Relaxed structures: P4/mmm MnIr(101) on I41/amd TaBO4(110)

1 cell of MnIr(101) on 1 of TaBO4(110), with [11-1] along [1-1-1]; the film is strained by +0.5% and −2.9% in the plane and +1.3% along its normal. The learned potential PET-MAD placed the film on the substrate, for up to three pairs of terminations. DFT then relaxed up to 6 Å on each side of the interface, with the rest of the substrate held and the rest of the film rigid, and the same atoms of each slab alone.

The interface (8 B, 12 Ir, 12 Mn, 32 O and 8 Ta atoms), relaxed in r2SCAN+rVV10:
72
Lattice="5.1734 0 0 -2.2643 4.6516 0 0 0 43.2" pbc="T T F"
O 3.895 1.042 6.694
O -0.968 3.603 6.683
B -1.131 2.325 7.421
Ta 2.587 0 7.677
O 2.8 2.049 8.308
O 0.099 2.61 8.322
O 1.189 0.375 9.019
O 1.716 4.28 9.025
B -0.001 0.002 9.81
Ta 1.455 2.328 9.774
O -0.147 1.224 10.582
O 3.062 3.428 10.576
O 2.436 1.226 11.188
O 0.475 3.426 11.19
B 2.587 0 11.975
Ta -1.132 2.326 11.975
O 3.762 0.398 12.761
O -0.853 4.253 12.761
O 0.279 1.927 13.383
O 2.63 2.724 13.383
Ta 0 0 14.168
B 1.455 2.326 14.168
O 1.611 1.095 14.954
O 1.298 3.557 14.954
O 4.198 1.095 15.576
O -1.288 3.557 15.576
Ta 2.587 0 16.361
B -1.132 2.326 16.361
O 2.866 1.927 17.147
O 0.043 2.724 17.147
O 1.175 0.398 17.769
O 1.734 4.253 17.769
B 0 0 18.555
Ta 1.455 2.326 18.555
O 3.069 3.418 19.326
O -0.152 1.22 19.351
O 2.436 1.226 19.962
O 0.496 3.423 19.982
Ta -1.133 2.336 20.742
B 2.565 0.004 20.761
O -0.884 4.257 21.505
O 3.71 0.417 21.595
O 2.634 2.732 22.13
O 0.232 1.96 22.192
Ta 5.126 0.014 22.941
B 1.489 2.243 22.909
O 1.635 0.982 23.6
O 1.45 3.382 23.828
Mn 1.412 0.94 25.504
Ir 4.041 1.021 25.547
Mn 2.798 3.294 25.527
Ir 0.24 3.344 25.592
Ir 2.555 1.845 27.706
Mn -0.02 1.854 27.698
Ir -1.156 4.17 27.677
Mn 1.439 4.191 27.702
Mn 2.304 0.387 29.882
Ir 4.894 0.392 29.887
Ir 1.178 2.718 29.891
Mn 3.762 2.72 29.886
Mn 0.91 1.263 32.059
Ir 3.497 1.263 32.059
Ir -0.222 3.589 32.059
Mn 2.364 3.589 32.059
Mn -0.448 2.112 34.261
Ir 2.139 2.112 34.261
Ir -1.58 4.438 34.261
Mn 1.007 4.438 34.261
Mn 1.913 0.635 36.463
Ir 4.5 0.635 36.463
Ir 0.781 2.961 36.463
Mn 3.368 2.961 36.463

The strained slab of P4/mmm MnIr(101) alone (12 Ir and 12 Mn atoms), relaxed in r2SCAN+rVV10:
24
Lattice="5.1734 0 0 -2.2643 4.6516 0 0 0 25.6" pbc="T T F"
Mn 1.233 1.01 7.271
Mn 2.688 3.336 7.271
Ir 3.821 1.01 7.448
Ir 0.102 3.335 7.448
Mn -0.175 1.891 9.556
Ir 2.404 1.896 9.56
Ir -1.315 4.222 9.56
Mn 1.279 4.217 9.556
Mn 2.151 0.437 11.721
Ir 4.736 0.437 11.737
Ir 1.017 2.763 11.737
Mn 3.605 2.763 11.721
Mn 0.735 1.322 13.901
Ir 3.322 1.322 13.901
Ir -0.397 3.648 13.901
Mn 2.19 3.648 13.901
Mn -0.623 2.171 16.103
Ir 1.964 2.171 16.103
Ir -1.755 4.497 16.103
Mn 0.832 4.497 16.103
Mn 1.739 0.694 18.304
Ir 4.325 0.694 18.304
Ir 0.607 3.02 18.304
Mn 3.193 3.02 18.304
